Relaxed point defects in ZnCdS2 (Pmc21)

Each is one defect in a periodic cell, named by the atoms that it adds and removes. Nearby atoms may have rearranged, and its site needn't be the most stable one. Unless it was free, the lattice is the bulk crystal's, which may come from another functional.

One S vacancy (Cd12S23Zn12, charge +2), relaxed in r2SCAN+rVV10:
47
Lattice="0 6.9095 -6.492 0 6.9095 6.492 11.7852 0 0" pbc="T T T"
S 0.017 9.341 -4.166
S 3.909 9.347 -4.167
S 5.927 5.665 -3.95
S 1.966 5.648 -3.908
S 9.79 5.665 -3.949
Zn 4.006 4.58 -3.296
Zn 11.712 4.579 -3.295
Zn 7.858 4.544 -3.247
Cd 1.964 8.102 -3.184
Cd 5.924 8.067 -3.244
Cd 9.784 8.067 -3.242
S 3.993 4.423 -0.951
S 11.723 4.421 -0.95
S 7.858 11.362 -0.964
S 7.855 4.441 -0.937
S 0.002 11.384 -0.907
S 3.93 11.381 -0.904
S 5.9 1.241 -0.659
S 9.818 1.237 -0.661
S 5.899 8.169 -0.717
S 9.82 8.167 -0.715
S 1.966 1.245 -0.633
Cd 1.965 5.745 -0.593
S 1.965 8.19 -0.641
Zn 3.964 2.322 0.01
Zn 7.862 2.342 0.009
Zn 11.752 2.32 0.01
Cd 9.782 5.749 -0.033
Cd 5.93 5.751 -0.031
Zn 3.969 9.233 -0.016
Zn 11.749 9.238 -0.016
Zn 7.861 9.253 -0.016
Cd 1.965 12.639 0.036
Cd 5.937 12.636 0.03
Cd 9.779 12.635 0.032
S 7.855 2.47 2.32
S 3.994 9.346 2.3
S 11.72 9.346 2.299
S 7.858 9.354 2.297
S 5.932 5.721 2.506
S 9.784 5.721 2.505
Zn 7.858 4.595 3.213
Cd 5.943 8.123 3.334
Cd 9.772 8.12 3.332
Zn 4.46 4.306 3.415
Zn 11.255 4.302 3.413
Cd 1.964 8.66 3.464

One S vacancy (Cd12S23Zn12, charge -2), relaxed in r2SCAN+rVV10:
47
Lattice="0 6.9095 -6.492 0 6.9095 6.492 11.7852 0 0" pbc="T T T"
S 7.968 9.275 -4.176
S 3.887 9.318 -4.122
Cd 10.511 8.455 -4.042
S 5.882 5.651 -3.943
S 9.82 5.773 -3.848
S 1.901 5.884 -3.768
Zn 7.899 4.591 -3.261
Zn 11.768 4.613 -3.2
Zn 3.83 4.678 -3.231
Cd 5.931 8.099 -3.248
Cd 1.474 8.781 -3.173
S 7.85 11.351 -0.961
S 9.599 1.139 -0.94
S 11.766 4.287 -0.86
S 3.914 4.46 -0.893
S 7.851 4.469 -0.924
S 9.883 8.154 -0.872
S 3.875 11.379 -0.896
S 1.894 1.249 -0.656
S 5.82 1.245 -0.687
S 5.882 8.167 -0.695
S 11.766 11.43 -0.734
S 1.952 8.121 -0.628
Cd 9.883 5.767 -0.054
Zn 7.952 9.188 -0.096
Zn 3.854 2.326 0.044
Zn 7.815 2.326 -0.014
Cd 1.885 5.689 0.023
Cd 5.886 5.737 0.022
Zn 3.887 9.234 0.029
Zn 11.755 9.226 0.04
Cd 5.887 12.609 0.004
Cd 9.753 12.658 0.118
Zn 11.55 2.099 0.151
Cd 1.952 12.681 0.205
S 7.874 9.366 2.248
S 3.905 9.417 2.367
S 11.76 9.357 2.372
S 10.02 5.421 2.501
S 2 5.65 2.579
S 5.961 5.665 2.572
Cd 9.797 7.896 3.062
Zn 7.965 4.516 3.186
Zn 3.964 4.563 3.238
Cd 1.949 8.08 3.296
Cd 5.908 8.139 3.257
Zn 0.263 4.202 3.436

One S vacancy (Cd12S23Zn12, charge -1, atomic moments summing to 0.5 μB), relaxed in r2SCAN+rVV10:
47
Lattice="0 6.9095 -6.492 0 6.9095 6.492 11.7852 0 0" pbc="T T T"
S 7.976 9.278 -4.16
S 3.844 9.308 -4.119
S 5.888 5.649 -3.938
S 9.865 5.797 -3.864
S 1.905 5.85 -3.809
Cd 10.45 8.478 -3.755
Zn 7.916 4.62 -3.263
Cd 1.469 8.584 -3.3
Zn 3.851 4.646 -3.243
Zn 11.782 4.592 -3.204
Cd 5.912 8.097 -3.236
S 3.918 4.456 -0.907
S 7.865 4.469 -0.928
S 9.873 8.166 -0.899
S 3.904 11.385 -0.909
S 7.855 11.359 -0.949
S 9.696 1.158 -0.791
S 11.772 4.324 -0.848
S 0.005 11.377 -0.822
S 5.845 1.259 -0.688
S 1.944 8.15 -0.712
S 5.893 8.171 -0.687
S 1.895 1.233 -0.638
Cd 9.866 5.786 -0.061
Zn 7.945 9.201 -0.07
Zn 3.87 2.329 0.037
Zn 7.824 2.339 0.002
Cd 1.916 5.728 -0.009
Cd 5.892 5.733 0.012
Zn 3.891 9.239 0.004
Zn 11.757 9.203 0.03
Cd 5.897 12.629 0.013
Zn 11.619 2.172 0.142
Cd 9.796 12.596 0.106
Cd 1.961 12.635 0.158
S 3.875 9.382 2.349
S 7.897 9.37 2.279
S 11.767 9.346 2.359
S 9.956 5.488 2.506
S 1.953 5.593 2.555
S 5.934 5.666 2.563
Zn 7.914 4.523 3.203
Zn 3.954 4.557 3.237
Cd 9.812 7.957 3.184
Cd 5.9 8.147 3.248
Zn 0.112 4.313 3.343
Cd 1.931 8.039 3.305

One Cd vacancy (Cd11S24Zn12, charge -2), relaxed in r2SCAN+rVV10:
47
Lattice="0 6.9095 -6.492 0 6.9095 6.492 11.7852 0 0" pbc="T T T"
S 0.011 9.341 -4.177
S 3.911 9.34 -4.177
S 7.855 9.341 -4.164
S 1.963 5.667 -3.972
S 5.881 5.652 -3.923
S 9.827 5.652 -3.922
Zn 7.854 4.582 -3.213
Cd 5.861 8.095 -3.21
Cd 9.848 8.097 -3.208
Zn 3.892 4.55 -3.143
Zn 0.031 4.55 -3.145
Cd 1.961 8.075 -3.118
S 0.18 4.541 -0.877
S 3.74 4.541 -0.875
S 7.852 4.511 -0.885
S 3.935 11.371 -0.946
S 7.854 11.379 -0.924
S 11.773 11.372 -0.947
S 1.962 1.238 -0.73
S 5.881 1.268 -0.692
S 9.828 1.267 -0.695
S 5.878 8.159 -0.676
S 9.828 8.162 -0.674
S 1.962 8.023 -0.634
Zn 0.037 2.436 -0.042
Zn 3.885 2.437 -0.04
Zn 7.855 2.36 -0.015
Cd 5.74 5.683 -0.017
Cd 9.963 5.683 -0.018
Zn 0.104 9.218 -0.039
Zn 3.82 9.217 -0.038
Zn 7.85 9.233 -0.008
Cd 1.961 12.639 0.005
Cd 5.873 12.646 0.028
Cd 9.835 12.645 0.029
S 0.01 9.368 2.312
S 3.914 9.367 2.313
S 7.854 9.358 2.335
S 1.964 5.648 2.375
S 9.827 5.649 2.545
S 5.879 5.652 2.544
Zn 0.102 4.605 3.194
Zn 3.823 4.603 3.196
Zn 7.851 4.583 3.223
Cd 1.962 7.983 3.2
Cd 9.851 8.084 3.247
Cd 5.858 8.086 3.251

One Cd vacancy (Cd11S24Zn12, charge -1, atomic moments summing to 0.7 μB), relaxed in r2SCAN+rVV10:
47
Lattice="0 6.9095 -6.492 0 6.9095 6.492 11.7852 0 0" pbc="T T T"
S 0.014 9.341 -4.182
S 3.91 9.338 -4.182
S 7.856 9.34 -4.16
S 1.957 5.672 -3.97
S 5.871 5.65 -3.908
S 9.825 5.65 -3.916
Zn 0.034 4.555 -3.179
Zn 3.877 4.557 -3.17
Zn 7.848 4.572 -3.223
Cd 5.863 8.1 -3.209
Cd 9.846 8.098 -3.211
Cd 1.963 8.084 -3.12
S 11.774 11.375 -0.952
S 0.161 4.524 -0.892
S 3.751 4.521 -0.882
S 7.854 4.517 -0.884
S 3.931 11.364 -0.948
S 7.852 11.396 -0.915
S 1.972 1.229 -0.741
S 5.893 1.271 -0.691
S 9.841 1.283 -0.697
S 5.872 8.171 -0.675
S 9.831 8.183 -0.676
S 1.957 8.016 -0.635
Zn 0.059 2.401 -0.035
Zn 3.892 2.403 -0.038
Zn 7.864 2.361 -0.005
Cd 5.756 5.718 0.01
Cd 9.944 5.73 0.001
Zn 0.106 9.224 -0.037
Zn 3.82 9.217 -0.029
Zn 7.847 9.25 -0.002
Cd 1.963 12.629 -0.001
Cd 5.861 12.646 0.036
Cd 9.842 12.652 0.029
S 0.013 9.367 2.312
S 3.914 9.367 2.318
S 7.854 9.351 2.337
S 1.962 5.638 2.367
S 9.826 5.643 2.549
S 5.875 5.645 2.554
Zn 0.091 4.596 3.193
Zn 3.823 4.596 3.196
Zn 7.847 4.575 3.234
Cd 1.964 7.977 3.185
Cd 9.85 8.081 3.243
Cd 5.862 8.082 3.252

One interstitial S atom (Cd12S25Zn12, charge -2), loosely relaxed in r2SCAN+rVV10:
49
Lattice="0 6.9095 -6.492 0 6.9095 6.492 11.7852 0 0" pbc="T T T"
S 7.859 7.052 -5.124
S 3.989 9.307 -4.132
S 11.727 9.307 -4.133
S 1.966 5.646 -3.936
S 5.643 5.443 -3.756
S 10.072 5.441 -3.752
Cd 6.104 8.042 -3.401
Cd 9.611 8.045 -3.4
Zn 7.857 4.647 -3.332
Cd 1.965 8.08 -3.267
Zn 0.168 4.418 -3.128
Zn 3.764 4.417 -3.131
S 7.862 4.35 -0.981
S 3.999 11.382 -0.917
S 7.863 11.384 -0.94
S 11.723 11.383 -0.919
S 5.759 1.312 -0.843
S 9.965 1.308 -0.842
S 0.097 4.453 -0.81
S 3.839 4.454 -0.811
S 5.903 8.109 -0.8
S 9.819 8.108 -0.8
S 1.968 8.178 -0.74
S 1.97 1.177 -0.635
Cd 5.943 5.663 -0.061
Cd 9.779 5.664 -0.063
Zn 3.971 9.23 -0.07
Zn 7.862 9.23 -0.144
Zn 11.75 9.232 -0.075
Zn 0.036 2.315 0.035
Zn 3.901 2.317 0.035
Cd 1.968 12.533 0.025
Zn 7.862 2.165 0.122
Cd 1.969 5.817 0.126
Cd 5.935 12.7 0.154
Cd 9.788 12.698 0.161
S 7.861 9.403 2.194
S 0.146 9.292 2.251
S 3.784 9.286 2.255
S 7.859 2.957 2.381
S 5.832 5.825 2.493
S 9.895 5.828 2.49
S 1.968 5.539 2.626
Zn 4.025 4.547 3.247
Zn 11.696 4.545 3.247
Cd 5.862 8.257 3.175
Cd 9.858 8.257 3.177
Zn 7.867 4.956 3.314
Cd 1.961 7.94 3.338

One interstitial S atom (Cd12S25Zn12, charge -1, atomic moments summing to 0.7 μB), relaxed in r2SCAN+rVV10:
49
Lattice="0 6.9095 -6.492 0 6.9095 6.492 11.7852 0 0" pbc="T T T"
S 7.856 7.214 -5.021
S 3.972 9.306 -4.164
S 11.746 9.305 -4.162
S 1.967 5.624 -3.946
S 5.704 5.439 -3.798
S 10.017 5.444 -3.796
Zn 7.862 4.577 -3.282
Cd 5.991 8.025 -3.31
Cd 9.725 8.028 -3.309
Cd 1.967 8.058 -3.277
Zn 0.138 4.413 -3.175
Zn 3.796 4.408 -3.182
S 7.861 4.395 -0.95
S 0.077 4.47 -0.858
S 3.86 4.47 -0.863
S 3.993 11.383 -0.922
S 7.861 11.448 -0.9
S 11.728 11.384 -0.922
S 5.781 1.317 -0.836
S 9.937 1.313 -0.837
S 5.915 8.136 -0.754
S 9.814 8.133 -0.755
S 1.969 8.172 -0.752
S 1.964 1.19 -0.653
Zn 3.951 9.237 -0.066
Zn 11.774 9.24 -0.065
Zn 7.867 9.27 -0.098
Zn 7.861 2.246 0.026
Zn 0.035 2.339 0.001
Zn 3.895 2.34 -0.001
Cd 5.917 5.689 -0.045
Cd 9.806 5.687 -0.045
Cd 1.967 12.549 0.014
Cd 1.97 5.801 0.09
Cd 5.897 12.737 0.143
Cd 9.823 12.737 0.146
S 7.861 9.366 2.231
S 0.122 9.272 2.255
S 3.809 9.263 2.255
S 7.862 2.852 2.39
S 5.847 5.756 2.502
S 9.876 5.756 2.502
S 1.967 5.545 2.596
Zn 3.989 4.53 3.249
Cd 5.859 8.191 3.172
Cd 9.862 8.19 3.171
Zn 11.732 4.529 3.25
Zn 7.862 4.925 3.327
Cd 1.961 7.94 3.324

One interstitial Cd atom (Cd13S24Zn12, charge +2), relaxed in r2SCAN+rVV10:
49
Lattice="0 6.9095 -6.492 0 6.9095 6.492 11.7852 0 0" pbc="T T T"
S 0.035 9.336 -4.185
S 7.823 9.337 -4.183
S 3.929 9.352 -4.179
S 1.953 5.635 -3.904
S 5.906 5.633 -3.905
S 9.822 5.631 -3.901
Zn 0.004 4.548 -3.236
Zn 3.929 4.548 -3.247
Zn 7.857 4.546 -3.237
Cd 2.054 8.029 -3.188
Cd 5.803 8.026 -3.19
Cd 9.822 8.018 -3.198
S 3.927 4.464 -0.931
S 7.907 4.458 -0.872
S 11.733 4.455 -0.871
S 3.928 11.336 -0.939
S 0.01 11.428 -0.905
S 7.847 11.427 -0.904
S 2.076 1.163 -0.751
S 5.78 1.164 -0.75
S 9.818 1.257 -0.679
S 1.954 8.146 -0.687
S 5.909 8.146 -0.689
S 9.825 8.413 -0.724
Zn 0.22 2.217 -0.117
Zn 7.63 2.225 -0.108
Cd 9.818 6.08 -0.146
Zn 3.927 2.366 0.002
Cd 1.977 5.72 0.024
Cd 5.877 5.721 0.023
Zn 3.932 9.228 -0.023
Zn 0.084 9.322 0.025
Zn 7.781 9.32 0.024
Cd 2.011 12.587 0.069
Cd 5.846 12.587 0.068
Cd 9.821 12.627 0.068
Cd 9.823 3.49 1.017
S 0.022 9.342 2.341
S 7.838 9.339 2.341
S 3.929 9.366 2.286
S 1.984 5.646 2.536
S 5.871 5.646 2.536
S 9.82 5.652 2.519
Cd 2.008 8.067 3.208
Cd 5.85 8.067 3.21
Zn 0.083 4.606 3.301
Zn 3.927 4.561 3.25
Zn 7.772 4.609 3.302
Cd 9.823 8.149 3.258

One interstitial Zn atom (Cd12S24Zn13, charge +2), relaxed in r2SCAN+rVV10:
49
Lattice="0 6.9095 -6.492 0 6.9095 6.492 11.7852 0 0" pbc="T T T"
Zn 9.811 7.902 -4.626
S 3.911 9.288 -4.189
S 7.904 9.262 -4.222
S 11.702 9.265 -4.229
S 1.953 5.632 -3.998
S 5.864 5.626 -3.994
S 9.808 5.716 -4.012
Zn 3.904 4.518 -3.297
Zn 0.008 4.613 -3.285
Zn 7.821 4.618 -3.286
Cd 1.947 8.029 -3.238
Cd 5.872 8.025 -3.236
Cd 9.804 9.687 -2.383
S 3.906 4.378 -0.983
S 7.824 4.464 -0.97
S 11.774 4.467 -0.97
S 7.815 11.224 -1.024
S 11.777 11.227 -1.021
S 3.904 11.319 -0.973
S 1.949 1.18 -0.704
S 5.869 1.179 -0.7
S 1.947 8.113 -0.722
S 5.866 8.115 -0.717
S 9.799 1.158 -0.647
S 9.801 8.108 -0.505
Zn 0.039 2.341 -0.164
Zn 7.775 2.341 -0.151
Cd 9.793 12.437 -0.073
Zn 3.908 2.282 -0.013
Cd 9.799 5.644 -0.041
Cd 1.992 5.691 -0.049
Cd 5.82 5.69 -0.046
Zn 3.904 9.201 -0.043
Cd 1.965 12.576 -0.02
Cd 5.843 12.575 -0.017
Zn 0.056 9.132 0.127
Zn 7.762 9.131 0.129
S 3.908 9.318 2.269
S 0.002 9.352 2.406
S 7.815 9.354 2.41
S 1.996 5.646 2.483
S 5.818 5.643 2.487
S 9.804 5.606 2.532
Zn 0.083 4.631 3.119
Zn 7.736 4.625 3.112
Zn 3.904 4.491 3.211
Cd 9.802 8.058 3.191
Cd 1.989 8.063 3.263
Cd 5.827 8.063 3.267

One interstitial Zn atom (Cd12S24Zn13, charge +1, atomic moments summing to 0.6 μB), relaxed in r2SCAN+rVV10:
49
Lattice="0 6.9095 -6.492 0 6.9095 6.492 11.7852 0 0" pbc="T T T"
Zn 9.794 7.991 -4.587
S 3.904 9.3 -4.201
S 1.971 5.643 -3.961
S 5.839 5.644 -3.962
S 9.795 5.763 -4.042
Zn 3.905 4.509 -3.274
Zn 7.827 4.651 -3.307
Zn 11.765 4.655 -3.31
Cd 1.937 8.051 -3.237
Cd 5.872 8.051 -3.237
Cd 9.802 9.631 -2.292
S 3.909 4.409 -0.961
S 7.836 4.459 -0.998
S 11.764 4.462 -1
S 0.065 11.268 -0.959
S 3.91 11.321 -0.98
S 7.764 11.263 -0.959
S 1.99 1.177 -0.76
S 5.822 1.173 -0.764
S 9.801 1.162 -0.672
S 1.939 8.111 -0.714
S 5.871 8.115 -0.712
S 9.802 8.031 -0.366
Zn 0.073 2.321 -0.21
Zn 7.74 2.316 -0.216
Zn 3.901 9.207 -0.054
Cd 9.807 12.448 -0.114
Zn 3.907 2.3 -0.031
Cd 9.799 5.571 0.048
Cd 1.958 5.683 -0.037
Cd 5.858 5.687 -0.037
Cd 1.995 12.602 0.018
Cd 5.832 12.596 0.017
Zn 7.782 9.15 0.122
Zn 0.035 9.157 0.118
S 7.831 2.343 2.151
S 11.764 2.342 2.156
S 3.906 9.318 2.259
S 0.014 9.386 2.407
S 7.8 9.381 2.41
S 1.956 5.607 2.493
S 5.871 5.599 2.493
S 9.809 5.616 2.591
Zn 0.035 4.534 3.166
Zn 3.908 4.511 3.201
Zn 7.801 4.533 3.165
Cd 1.982 8.034 3.217
Cd 5.829 8.027 3.211
Cd 9.802 8.075 3.154

S in place of one Cd atom (Cd11S25Zn12, charge +2), relaxed in r2SCAN+rVV10:
48
Lattice="0 6.9095 -6.492 0 6.9095 6.492 11.7852 0 0" pbc="T T T"
S 3.931 9.339 -4.165
S 11.779 9.338 -4.169
S 7.854 9.365 -4.152
S 1.964 5.738 -3.97
S 5.881 5.655 -3.893
S 9.833 5.657 -3.894
Zn 3.885 4.6 -3.458
Zn 0.044 4.601 -3.439
Zn 7.858 4.544 -3.249
Cd 5.907 8.094 -3.217
Cd 9.801 8.095 -3.219
Cd 1.962 8.158 -3.15
S 0.269 4.493 -0.862
S 3.662 4.487 -0.857
S 7.856 4.5 -0.914
S 3.949 11.382 -0.926
S 7.858 11.417 -0.901
S 11.753 11.383 -0.939
S 1.962 1.192 -0.784
S 5.885 1.315 -0.69
S 9.83 1.318 -0.697
S 1.961 8.213 -0.657
S 5.891 8.175 -0.696
S 9.82 8.177 -0.699
S 1.972 5.451 -0.139
Zn 7.859 2.384 0.035
Zn 3.947 9.26 -0.002
Zn 7.856 9.28 -0.005
Zn 11.761 9.264 -0.001
Cd 1.955 12.588 -0.015
Cd 5.893 12.682 0.035
Cd 9.813 12.688 0.037
Zn 0.05 2.182 0.058
Zn 3.877 2.171 0.063
Cd 5.927 5.799 0.065
Cd 9.784 5.801 0.059
S 3.934 9.348 2.334
S 7.855 9.351 2.317
S 11.778 9.354 2.334
S 1.959 5.565 2.516
S 5.885 5.66 2.561
S 9.817 5.658 2.557
Cd 1.961 8.041 3.149
Zn 3.958 4.548 3.244
Zn 11.744 4.547 3.233
Zn 7.849 4.571 3.268
Cd 5.912 8.088 3.272
Cd 9.801 8.087 3.266

S in place of one Cd atom (Cd11S25Zn12, charge +1, atomic moments summing to 0.7 μB), relaxed in r2SCAN+rVV10:
48
Lattice="0 6.9095 -6.492 0 6.9095 6.492 11.7852 0 0" pbc="T T T"
S 0.007 9.363 -4.16
S 3.919 9.367 -4.152
S 7.856 9.36 -4.158
S 1.964 5.747 -3.974
S 5.891 5.675 -3.894
S 9.822 5.676 -3.896
Zn 0.04 4.614 -3.394
Zn 3.888 4.613 -3.395
Zn 7.857 4.557 -3.247
Cd 5.889 8.117 -3.211
Cd 9.823 8.117 -3.213
Cd 1.963 8.157 -3.116
S 0.21 4.388 -0.958
S 3.719 4.385 -0.956
S 7.856 4.504 -0.908
S 3.976 11.394 -0.911
S 7.855 11.393 -0.915
S 11.731 11.396 -0.918
S 1.964 1.195 -0.74
S 5.892 1.299 -0.695
S 9.821 1.299 -0.701
S 5.878 8.168 -0.686
S 9.829 8.171 -0.688
S 1.96 8.231 -0.636
S 1.967 5.316 -0.294
Zn 7.858 2.375 0.022
Cd 5.876 5.774 0.045
Cd 9.836 5.777 0.041
Zn 0.007 9.274 -0.001
Zn 3.913 9.27 0.001
Zn 7.852 9.26 -0.002
Cd 1.96 12.583 -0.029
Cd 5.912 12.677 0.047
Cd 9.796 12.679 0.047
Zn 0.04 2.19 0.062
Zn 3.887 2.184 0.071
S 3.942 9.372 2.331
S 7.853 9.353 2.325
S 11.768 9.374 2.329
S 9.828 5.649 2.547
S 5.879 5.653 2.549
S 1.961 5.658 2.613
Zn 7.852 4.573 3.25
Cd 1.961 8.09 3.189
Zn 0.016 4.583 3.252
Zn 3.907 4.589 3.26
Cd 5.894 8.082 3.26
Cd 9.815 8.08 3.254

Cd in place of one S atom (Cd13S23Zn12, charge +4), relaxed in r2SCAN+rVV10:
48
Lattice="0 6.9095 -6.492 0 6.9095 6.492 11.7852 0 0" pbc="T T T"
S 1.948 5.606 -3.859
S 9.824 5.585 -3.879
S 5.918 5.662 -3.877
Zn 0.001 4.544 -3.21
Zn 3.964 4.534 -3.225
Zn 7.824 4.522 -3.208
Cd 5.849 8.079 -3.248
Cd 9.452 7.83 -3.019
Cd 2.349 7.884 -3.031
Zn 0.143 2.182 -0.872
S 3.94 4.466 -0.918
S 7.916 4.48 -0.852
S 3.935 11.338 -0.89
S 7.849 11.437 -0.873
S 11.714 4.474 -0.785
S 0.019 11.421 -0.814
S 2.073 1.149 -0.731
S 5.779 1.162 -0.705
S 9.815 1.229 -0.706
S 5.955 8.153 -0.74
S 9.862 8.446 -0.675
S 2.005 8.138 -0.607
Zn 7.608 2.279 -0.151
Cd 9.707 6.127 -0.058
Zn 3.923 2.378 -0.008
Cd 2.017 5.7 0.048
Cd 5.864 5.754 0.027
Zn 4.015 9.235 0.007
Zn 0.144 9.295 0.085
Zn 7.769 9.343 0.052
Cd 2.038 12.586 0.125
Cd 5.851 12.586 0.105
Cd 9.806 12.61 0.105
Cd 9.969 3.414 0.916
S 3.913 2.462 2.31
S 7.96 2.493 2.268
S 4.015 9.371 2.3
S 0.078 9.3 2.428
S 7.819 9.33 2.358
S 5.888 5.619 2.536
S 9.856 5.565 2.531
S 2.017 5.584 2.551
Cd 2.161 8.022 3.191
Cd 9.793 8.116 3.158
Zn 3.98 4.546 3.328
Cd 5.872 8.014 3.266
Zn 7.767 4.615 3.356
Zn 0.087 5.089 3.53

Cd in place of one S atom (Cd13S23Zn12, charge -2), relaxed in r2SCAN+rVV10:
48
Lattice="0 6.9095 -6.492 0 6.9095 6.492 11.7852 0 0" pbc="T T T"
S 9.649 5.457 -4.076
S 8.032 9.231 -4.139
S 3.8 9.286 -4.13
S 5.875 5.701 -3.928
S 1.998 5.887 -3.909
Zn 0.024 4.703 -3.489
Zn 3.864 4.698 -3.264
Cd 5.912 8.174 -3.314
Zn 7.755 4.478 -3.23
Cd 1.363 8.612 -3.077
Cd 10.499 7.597 -2.972
S 11.758 4.624 -1.183
S 9.637 1.221 -0.987
S 7.794 11.346 -0.973
S 3.883 11.408 -0.955
S 7.812 4.436 -0.906
S 3.899 4.48 -0.928
S 5.815 8.165 -0.753
S 1.875 1.332 -0.738
S 0.003 11.459 -0.738
S 5.8 1.25 -0.635
S 1.949 8.183 -0.581
S 9.75 8.11 -0.491
Zn 11.587 2.428 -0.351
Cd 9.727 12.721 -0.069
Zn 7.829 2.304 0.049
Cd 1.891 5.726 -0.011
Cd 5.861 5.757 -0.004
Zn 7.772 9.232 -0.036
Zn 3.892 9.288 0.002
Cd 5.865 12.613 0.036
Zn 3.827 2.374 0.051
Cd 9.825 5.617 0.105
Zn 11.749 9.266 0.07
Cd 1.988 12.76 0.1
Cd 11.077 2.901 2.002
S 7.688 9.299 2.287
S 3.994 9.48 2.321
S 11.751 9.369 2.382
S 5.963 5.622 2.528
S 2.22 5.868 2.511
S 9.924 5.509 2.614
Cd 9.71 7.986 2.992
Zn 4.005 4.522 3.185
Zn 7.911 4.479 3.177
Cd 2.021 8.248 3.242
Cd 5.801 8.023 3.334
Zn 0.78 4.341 3.532

Cd in place of one S atom (Cd13S23Zn12, charge -4), loosely relaxed in r2SCAN+rVV10:
48
Lattice="0 6.9095 -6.492 0 6.9095 6.492 11.7852 0 0" pbc="T T T"
S 3.749 9.297 -4.175
S 2.018 5.797 -3.993
S 7.827 9.349 -4.017
S 9.732 5.49 -3.938
S 5.862 5.732 -3.917
Cd 1.184 8.395 -3.836
Zn 0.078 4.635 -3.422
Zn 3.891 4.65 -3.258
Zn 7.769 4.567 -3.179
Cd 5.777 8.187 -3.209
Cd 10.26 7.852 -2.915
S 0.171 4.372 -1.147
S 1.917 8.23 -0.964
S 3.927 11.361 -1.005
S 3.954 4.451 -0.931
S 7.864 4.468 -0.859
S 11.729 11.389 -0.918
S 7.86 11.297 -0.836
S 5.863 8.143 -0.666
S 6.005 1.23 -0.634
S 9.903 1.38 -0.457
S 9.784 7.886 -0.399
Cd 1.937 5.849 -0.153
Zn 3.838 9.218 -0.123
Zn 11.733 9.184 -0.092
Zn 4.052 2.325 0.028
Cd 1.94 12.609 -0.005
Cd 5.877 12.59 0.038
Cd 9.792 12.743 0.036
Zn 0.868 2.365 0.058
Cd 5.907 5.728 0.06
Zn 7.882 9.146 0.054
Zn 7.887 2.361 0.158
Cd 10.007 5.303 0.39
Cd 10.804 2.865 1.751
S 11.756 9.373 2.243
S 3.959 9.47 2.201
S 1.882 5.666 2.418
S 7.681 9.378 2.366
S 5.808 5.635 2.598
S 9.565 6.067 2.878
Cd 1.989 8.103 2.951
Zn 3.804 4.541 3.149
Zn 11.569 4.723 3.234
Zn 7.822 4.588 3.319
Cd 5.761 8.062 3.322
Cd 9.739 8.464 3.519
S 2.422 7.965 5.42

Cd in place of one S atom (Cd13S23Zn12, charge +3, atomic moments summing to 0.5 μB), relaxed in r2SCAN+rVV10:
48
Lattice="0 6.9095 -6.492 0 6.9095 6.492 11.7852 0 0" pbc="T T T"
S 1.932 5.626 -3.899
S 9.804 5.609 -3.918
S 5.887 5.689 -3.934
Zn 3.951 4.558 -3.254
Cd 5.869 8.106 -3.266
Zn 7.794 4.554 -3.243
Zn 11.765 4.555 -3.235
Cd 2.272 7.93 -3.09
Cd 9.583 7.875 -3.024
S 3.919 4.478 -0.943
S 7.84 4.487 -0.919
S 3.931 11.361 -0.915
S 7.846 11.401 -0.907
S 11.721 4.47 -0.844
S 11.773 11.381 -0.829
S 2.072 1.165 -0.735
S 5.875 1.225 -0.685
S 9.818 1.249 -0.695
Zn 0.123 2.207 -0.675
S 5.909 8.169 -0.747
S 1.972 8.155 -0.649
S 9.825 8.265 -0.617
Zn 7.761 2.356 -0.094
Zn 3.964 2.38 -0.036
Cd 1.983 5.711 0.009
Cd 5.856 5.762 0.005
Cd 9.713 5.866 -0.041
Zn 3.973 9.252 -0.006
Zn 7.784 9.297 0.018
Cd 5.867 12.626 0.043
Zn 0.054 9.242 0.056
Cd 2.005 12.582 0.081
Cd 9.782 12.633 0.062
Cd 10.518 3.132 1.592
S 3.903 2.48 2.291
S 7.95 2.496 2.282
S 3.982 9.372 2.297
S 7.814 9.354 2.328
S 0.042 9.322 2.386
S 1.979 5.611 2.533
S 9.823 5.622 2.544
S 5.872 5.661 2.527
Cd 2.088 8.056 3.191
Cd 9.778 8.152 3.204
Zn 3.959 4.577 3.293
Zn 7.761 4.619 3.31
Cd 5.877 8.064 3.286
Zn 0.054 5.011 3.502

Cd in place of one S atom (Cd13S23Zn12, charge -1, atomic moments summing to 0.5 μB), loosely relaxed in r2SCAN+rVV10:
48
Lattice="0 6.9095 -6.492 0 6.9095 6.492 11.7852 0 0" pbc="T T T"
S 9.7 5.518 -4.057
S 8.066 9.231 -4.114
S 3.711 9.282 -4.098
S 5.882 5.718 -3.911
S 2.007 5.867 -3.941
Zn 0.047 4.692 -3.499
Zn 3.882 4.673 -3.253
Cd 5.866 8.189 -3.301
Zn 7.782 4.525 -3.218
Cd 1.282 8.455 -3.168
Cd 10.363 7.669 -2.885
S 0.026 4.643 -1.197
S 7.825 11.348 -0.956
S 9.711 1.218 -0.929
S 7.854 4.442 -0.891
S 3.933 4.471 -0.917
S 3.926 11.411 -0.948
S 0.03 11.402 -0.791
S 1.909 1.31 -0.747
S 1.97 8.198 -0.651
S 5.839 8.168 -0.744
S 5.834 1.264 -0.605
Zn 11.685 2.455 -0.429
S 9.756 8.08 -0.443
Cd 9.772 12.687 -0.071
Zn 7.866 2.307 0.046
Cd 1.95 5.757 -0.037
Cd 5.896 5.758 0.006
Zn 7.778 9.24 -0.012
Zn 3.91 9.287 -0.004
Zn 3.848 2.372 0.078
Cd 9.879 5.57 0.127
Zn 11.777 9.22 0.051
Cd 5.897 12.626 0.054
Cd 2.011 12.723 0.061
Cd 10.938 2.84 1.899
S 7.696 9.341 2.308
S 3.971 9.446 2.321
S 11.776 9.369 2.358
S 5.94 5.621 2.545
S 2.108 5.765 2.512
S 9.926 5.576 2.656
Cd 9.715 8.065 3.044
Zn 3.971 4.519 3.203
Zn 7.903 4.493 3.207
Cd 2.015 8.175 3.22
Zn 0.376 4.542 3.423
Cd 5.812 8.041 3.353
